Relaxed point defects in AlSe (P63/mmc)

Each is one defect in a periodic cell, named by the atoms that it adds and removes. Nearby atoms may have rearranged, and its site needn't be the most stable one. Unless it was free, the lattice is the bulk crystal's, which may come from another functional.

Al in place of one Se atom (Al29Se27, charge -3), loosely relaxed in r2SCAN+rVV10:
56
Lattice="7.492 6.4882 0 -1.873 9.7324 0 0 0 16.4826" pbc="T T T"
Se 3.751 4.332 1.674
Se 3.767 10.802 1.686
Se 5.647 14.083 1.689
Se 0.002 4.327 1.754
Se 1.905 7.576 1.753
Se 5.646 7.573 1.752
Se 0.011 10.843 1.764
Al -0.003 2.168 2.923
Al 1.895 5.395 2.872
Al 5.614 5.367 2.885
Al 0.014 8.66 2.884
Al 3.766 8.663 2.908
Al 1.929 11.914 2.876
Al 5.589 11.929 2.863
Al 1.909 5.421 5.439
Al 5.591 5.432 5.441
Al 0.03 8.686 5.444
Al 1.946 11.882 5.429
Al 5.608 11.951 5.423
Al 0.013 2.19 5.509
Al 3.785 8.633 5.467
Se 3.764 4.324 6.598
Se 0.015 4.391 6.573
Se 1.889 7.581 6.583
Se 0.037 10.849 6.613
Se 3.8 10.823 6.603
Se 5.631 14.099 6.575
Se 5.687 7.593 6.698
Al -0.057 2.094 9.346
Se -0.019 8.587 9.948
Se 3.645 8.682 9.946
Se 1.869 11.868 9.92
Se 1.887 5.446 9.97
Se 5.542 5.401 9.967
Se 5.566 11.965 9.98
Al -0.023 4.095 10.849
Al 5.718 7.698 10.946
Al -0.196 10.892 10.904
Al 3.711 4.286 11.047
Al 3.717 10.828 11.048
Al 1.849 7.577 11.097
Al 5.573 14.108 11.066
Al -0.025 4.29 13.455
Al 5.555 7.581 13.531
Al -0.031 10.808 13.508
Al 3.718 4.326 13.616
Al 3.681 10.816 13.622
Al 5.59 14.08 13.632
Al 1.843 7.589 13.651
Se -0.044 2.162 14.712
Se 1.808 5.384 14.745
Se 5.6 11.877 14.72
Se 5.57 5.426 14.783
Se -0.044 8.675 14.804
Se 3.71 8.667 14.817
Se 1.808 11.9 14.784

Al in place of one Se atom (Al29Se27, charge +2, atomic moments summing to 0.4 μB), relaxed in r2SCAN+rVV10:
56
Lattice="7.492 6.4882 0 -1.873 9.7324 0 0 0 16.4826" pbc="T T T"
Se 0.047 4.315 1.731
Se 3.802 4.305 1.713
Se 5.641 7.52 1.72
Se 1.92 7.556 1.749
Se 0.066 10.772 1.724
Se 3.818 10.786 1.733
Se 5.664 14.031 1.787
Al 0.033 2.123 2.791
Al 1.933 11.877 2.835
Al 1.928 5.382 2.851
Al 5.643 5.376 2.896
Al 0.047 8.632 2.892
Al 3.793 8.629 2.884
Al 5.672 11.856 2.897
Al -0.011 2.101 5.35
Al 1.95 5.4 5.427
Al 1.963 11.887 5.411
Al 5.675 5.39 5.494
Al 0.049 8.553 5.489
Al 3.781 8.622 5.472
Al 5.599 11.875 5.498
Se 0.086 4.238 6.577
Se 3.77 4.279 6.635
Se 5.683 7.562 6.63
Se 0.037 10.846 6.56
Se 1.924 7.52 6.651
Se 3.763 10.779 6.652
Se 5.666 14.021 6.66
Al 1.516 2.934 8.586
Se 5.605 5.482 9.897
Se 3.738 8.587 9.903
Se -0.136 8.776 9.872
Se 5.64 11.781 9.906
Se 1.707 5.288 9.963
Se 1.769 11.96 10.023
Al 1.452 1.292 11.014
Al 1.738 7.668 11.018
Al 3.738 10.757 11.029
Al 5.576 14.021 11.024
Al -0.112 3.997 11.116
Al 3.735 4.444 11.113
Al 5.645 7.614 11.15
Al 1.744 7.562 13.597
Al 3.633 10.808 13.606
Al -0.196 10.87 13.632
Al 5.518 14.038 13.602
Al -0.106 4.234 13.712
Al 3.666 4.375 13.667
Al 5.574 7.582 13.76
Se 3.612 8.643 14.737
Se -0.117 8.676 14.708
Se 1.744 11.895 14.699
Se 5.502 11.877 14.745
Se 1.747 5.42 14.758
Se 5.551 5.39 14.814
Se -0.102 2.153 14.954

Se in place of one Al atom (Al27Se29, charge +1), loosely relaxed in r2SCAN+rVV10:
56
Lattice="7.492 6.4882 0 -1.873 9.7324 0 0 0 16.4826" pbc="T T T"
Se 3.713 4.284 1.551
Se 2.02 7.556 1.581
Se 3.696 10.828 1.618
Se 5.62 14.049 1.58
Se 0.013 4.287 1.787
Se 5.673 7.587 1.845
Se -0.038 10.779 1.816
Al 1.857 5.387 2.741
Al 0.074 8.455 2.744
Al 5.653 11.88 2.728
Al 5.562 5.25 2.756
Al 3.686 8.755 2.878
Al 1.936 11.976 2.856
Se 0.024 1.053 3.436
Al 5.6 5.326 5.339
Al 1.978 5.469 5.317
Al 0.026 8.554 5.333
Al 5.549 11.953 5.304
Al 3.676 8.748 5.437
Al 1.944 11.976 5.427
Al 0.023 2.209 5.704
Se 0.023 4.42 6.432
Se 5.584 7.553 6.453
Se 0.068 10.776 6.464
Se 5.624 14.085 6.52
Se 3.75 4.363 6.606
Se 1.886 7.575 6.581
Se 3.777 10.874 6.606
Se -0.014 2.172 9.909
Se 1.856 5.408 9.949
Se 5.608 5.41 9.943
Se -0.015 8.653 9.932
Se 3.733 8.655 9.936
Se 1.855 11.897 9.938
Se 5.609 11.9 9.946
Al -0.01 4.321 11.092
Al 3.739 4.327 11.087
Al 1.864 7.577 11.086
Al 5.619 7.579 11.073
Al -0.019 10.817 11.073
Al 3.736 10.818 11.085
Al 5.616 14.064 11.09
Al -0.014 4.318 13.674
Al 3.731 4.328 13.669
Al 1.87 7.578 13.667
Al 5.623 7.581 13.651
Al -0.021 10.819 13.654
Al 3.736 10.817 13.668
Al 5.615 14.06 13.674
Se -0.014 2.158 14.825
Se 1.854 5.413 14.804
Se 5.603 5.419 14.803
Se -0.009 8.664 14.815
Se 3.748 8.651 14.811
Se 1.846 11.89 14.812
Se 5.6 11.896 14.813

Se in place of one Al atom (Al27Se29, charge -1), loosely relaxed in r2SCAN+rVV10:
56
Lattice="7.492 6.4882 0 -1.873 9.7324 0 0 0 16.4826" pbc="T T T"
Se -0.033 4.666 1.231
Se 5.571 7.615 1.595
Se 3.735 10.872 1.624
Se 3.692 4.318 1.703
Se 1.821 7.755 1.671
Se 5.57 14.182 1.706
Se -0.171 10.929 1.973
Al 1.703 5.464 2.615
Al 5.713 11.91 2.616
Al 5.532 5.567 2.737
Al 3.818 8.67 2.727
Al -0.058 8.647 2.917
Al 1.917 11.902 2.851
Se 0.735 2.596 3.677
Al 1.867 5.343 5.202
Al 5.66 11.79 5.23
Al 5.619 5.331 5.301
Al 3.798 8.61 5.313
Al 1.9 11.783 5.404
Al 0.048 8.533 5.475
Al 0.189 1.958 5.865
Se 3.722 4.262 6.437
Se 0.041 4.29 6.513
Se 1.971 7.45 6.507
Se 3.851 10.744 6.511
Se 5.609 13.929 6.483
Se 5.637 7.454 6.567
Se 0.209 10.608 6.804
Se -0.044 2.16 9.933
Se 1.834 5.394 9.931
Se 5.582 5.402 9.916
Se -0.041 8.628 9.936
Se 3.711 8.637 9.916
Se 1.838 11.892 9.922
Se 5.585 11.886 9.934
Al -0.031 4.322 11.093
Al 3.722 4.32 11.071
Al 1.848 7.56 11.074
Al 5.581 7.558 11.081
Al -0.031 10.804 11.063
Al 3.711 10.8 11.065
Al 5.576 14.051 11.079
Al 3.724 4.324 13.644
Al 1.845 7.584 13.648
Al -0.043 10.815 13.637
Al 3.693 10.81 13.636
Al -0.036 4.327 13.671
Al 5.582 7.57 13.666
Al 5.575 14.065 13.651
Se -0.036 2.157 14.798
Se 1.852 5.417 14.769
Se 5.578 5.405 14.802
Se -0.042 8.659 14.788
Se 3.704 8.66 14.796
Se 1.819 11.891 14.788
Se 5.554 11.899 14.768

Se in place of one Al atom (Al27Se29, charge -3), loosely relaxed in r2SCAN+rVV10:
56
Lattice="7.492 6.4882 0 -1.873 9.7324 0 0 0 16.4826" pbc="T T T"
Se 5.324 7.442 1.187
Se 0.279 10.735 1.207
Se 0.001 4.308 1.515
Se 3.758 4.299 1.739
Se 1.793 7.571 1.782
Se 3.832 10.849 1.814
Se 5.611 14.17 1.817
Al 1.759 5.321 2.705
Al 5.585 5.689 2.748
Al 3.853 8.536 2.666
Al 1.737 11.815 2.694
Al 5.818 11.892 2.733
Al -0.033 8.978 2.763
Se -0.036 1.28 3.82
Al 1.853 5.331 5.295
Al 5.61 5.571 5.293
Al 3.831 8.533 5.291
Al 0.039 8.81 5.312
Al 1.771 11.833 5.3
Al 5.699 11.883 5.286
Al -0.003 1.951 5.958
Se 3.756 4.277 6.444
Se 1.884 7.522 6.443
Se 3.773 10.788 6.353
Se 5.641 14.107 6.377
Se 0.003 4.308 6.612
Se 5.457 7.479 6.872
Se 0.18 10.742 6.864
Se 1.864 5.411 9.936
Se 5.62 11.892 9.928
Se -0.005 2.167 10.006
Se 5.616 5.406 9.967
Se -0.008 8.644 9.967
Se 3.73 8.66 9.965
Se 1.87 11.905 9.962
Al 3.738 4.339 11.102
Al 0.004 4.352 11.122
Al 1.872 7.562 11.111
Al 5.6 7.57 11.127
Al 0.015 10.806 11.126
Al 3.753 10.832 11.1
Al 5.618 14.039 11.102
Al 0.008 4.344 13.709
Al 3.743 4.344 13.667
Al 1.869 7.562 13.682
Al 5.604 7.576 13.706
Al 0.007 10.81 13.705
Al 3.748 10.838 13.663
Al 5.618 14.031 13.663
Se -0.006 2.168 14.816
Se 1.88 5.415 14.845
Se 5.623 5.39 14.799
Se -0.017 8.63 14.808
Se 3.717 8.68 14.804
Se 1.881 11.917 14.801
Se 5.607 11.894 14.84

Se in place of one Al atom (Al27Se29, charge -2, atomic moments summing to 0.5 μB), loosely relaxed in r2SCAN+rVV10:
56
Lattice="7.492 6.4882 0 -1.873 9.7324 0 0 0 16.4826" pbc="T T T"
Se 0.273 10.786 1.209
Se 5.453 7.503 1.363
Se 3.749 4.296 1.647
Se 0.011 4.227 1.67
Se 1.857 7.579 1.822
Se 3.822 10.848 1.764
Se 5.606 14.132 1.781
Al -0.014 8.939 2.612
Al 1.801 5.307 2.722
Al 5.527 5.582 2.741
Al 3.888 8.596 2.724
Al 1.768 11.836 2.686
Al 5.783 11.882 2.747
Se 0.125 0.908 3.927
Al 1.882 5.36 5.288
Al 5.581 5.552 5.295
Al 3.796 8.632 5.323
Al -0.136 8.935 5.311
Al 1.789 11.902 5.323
Al 5.647 11.908 5.288
Al 0.008 1.959 5.986
Se 1.802 7.598 6.32
Se 3.75 10.85 6.421
Se 5.604 14.114 6.398
Se -0.005 4.309 6.532
Se 3.738 4.322 6.504
Se 5.437 7.519 6.825
Se 0.194 10.8 6.895
Se 1.864 5.406 9.921
Se 5.619 11.887 9.923
Se -0.005 2.163 9.985
Se 5.617 5.402 9.953
Se -0.01 8.641 9.959
Se 3.728 8.652 9.953
Se 1.875 11.897 9.971
Al 0.004 4.345 11.106
Al 3.738 4.339 11.094
Al 1.87 7.556 11.1
Al 5.603 7.565 11.111
Al 0.009 10.802 11.116
Al 3.76 10.816 11.099
Al 5.615 14.038 11.096
Al 0.007 4.336 13.692
Al 3.746 4.346 13.663
Al 1.876 7.555 13.674
Al 5.608 7.57 13.69
Al 0.005 10.806 13.691
Al 3.762 10.815 13.665
Al 5.613 14.033 13.665
Se -0.007 2.163 14.806
Se 1.875 5.407 14.837
Se 5.621 5.396 14.807
Se -0.012 8.625 14.796
Se 3.726 8.659 14.814
Se 1.888 11.911 14.776
Se 5.614 11.889 14.835

One interstitial Al atom (Al65Se64, charge +2, atomic moments summing to 0.5 μB), relaxed in r2SCAN+rVV10:
129
Lattice="14.984 0 0 7.492 12.9765 0 0 0 16.4826" pbc="T T T"
Al 3.745 0.002 -0.001
Se 5.592 1.042 1.75
Se 9.381 1.055 1.674
Se 13.116 1.056 1.674
Se 3.756 4.302 1.691
Se 7.498 4.316 1.674
Se 11.248 4.305 1.67
Se 14.999 4.317 1.671
Se 9.366 7.548 1.674
Se 13.133 7.548 1.67
Se 5.63 7.55 1.694
Se 16.868 7.55 1.695
Se 7.506 10.797 1.691
Se 11.247 10.837 1.747
Se 14.992 10.796 1.69
Se 18.742 10.795 1.695
Se 1.917 1.042 1.758
Al 7.576 2.186 2.838
Al 11.248 2.151 2.828
Al 14.917 2.19 2.84
Al 5.631 5.394 2.846
Al 9.384 5.382 2.827
Al 13.113 5.383 2.826
Al 16.866 5.393 2.845
Al 11.25 8.547 2.834
Al 7.498 8.627 2.845
Al 14.999 8.627 2.844
Al 18.742 8.632 2.847
Al 16.874 11.874 2.845
Al 20.608 11.875 2.845
Al 3.757 2.211 2.929
Al 9.319 11.84 2.928
Al 13.177 11.842 2.923
Al 7.503 2.141 5.428
Al 14.993 2.144 5.429
Al 11.248 2.15 5.409
Al 5.626 5.391 5.425
Al 9.383 5.382 5.408
Al 13.115 5.382 5.407
Al 16.872 5.392 5.425
Al 7.497 8.632 5.424
Al 11.25 8.631 5.425
Al 15 8.632 5.424
Al 18.742 8.63 5.424
Al 16.869 11.868 5.424
Al 20.614 11.869 5.424
Al 3.759 2.158 5.493
Al 9.366 11.866 5.493
Al 13.133 11.868 5.489
Se 9.378 1.061 6.55
Se 7.505 4.306 6.549
Se 9.377 7.547 6.548
Se 13.122 7.547 6.549
Se 1.873 1.068 6.587
Se 5.641 1.066 6.591
Se 13.118 1.062 6.551
Se 3.757 4.324 6.592
Se 11.249 4.306 6.559
Se 14.993 4.309 6.55
Se 5.63 7.55 6.568
Se 16.868 7.551 6.567
Se 7.49 10.784 6.591
Se 11.25 10.78 6.59
Se 15.007 10.785 6.589
Se 18.741 10.795 6.565
Se 3.733 2.198 9.89
Se 7.494 2.193 9.89
Se 11.226 2.183 9.916
Se 14.96 2.193 9.892
Se 5.607 5.431 9.933
Se 9.353 5.428 9.913
Se 13.1 5.427 9.914
Se 16.846 5.431 9.932
Se 7.479 8.671 9.932
Se 11.227 8.653 9.889
Se 14.975 8.669 9.93
Se 18.719 8.672 9.921
Se 9.343 11.911 9.89
Se 13.11 11.91 9.893
Se 16.85 11.916 9.93
Se 20.589 11.916 9.931
Al 1.851 1.109 10.991
Al 5.618 1.111 10.988
Al 11.225 10.82 10.988
Al 9.353 1.109 11.056
Al 13.099 1.109 11.057
Al 3.734 4.347 11.055
Al 7.486 4.346 11.057
Al 11.226 4.347 11.056
Al 14.967 4.346 11.057
Al 5.601 7.596 11.073
Al 9.358 7.586 11.056
Al 13.095 7.585 11.056
Al 16.853 7.595 11.073
Al 7.481 10.836 11.053
Al 14.975 10.834 11.051
Al 18.719 10.827 11.072
Al 1.806 1.136 13.557
Al 5.665 1.137 13.553
Al 9.359 1.103 13.636
Al 13.093 1.103 13.636
Al 11.226 4.346 13.633
Al 3.734 4.431 13.646
Al 7.485 4.351 13.636
Al 14.969 4.35 13.637
Al 9.353 7.584 13.635
Al 13.101 7.584 13.635
Al 7.407 10.792 13.643
Al 11.226 10.767 13.552
Al 15.05 10.788 13.641
Al 5.6 7.596 13.654
Al 16.854 7.595 13.655
Al 18.719 10.826 13.653
Se 3.737 2.141 14.733
Se 9.392 11.936 14.73
Se 13.067 11.936 14.722
Se 7.478 2.181 14.789
Se 11.226 2.183 14.785
Se 14.975 2.181 14.79
Se 5.618 5.43 14.807
Se 9.354 5.427 14.786
Se 13.099 5.427 14.785
Se 16.835 5.429 14.81
Se 7.485 8.662 14.806
Se 11.227 8.675 14.79
Se 14.969 8.661 14.809
Se 18.719 8.673 14.811
Se 16.852 11.922 14.807
Se 20.586 11.923 14.807
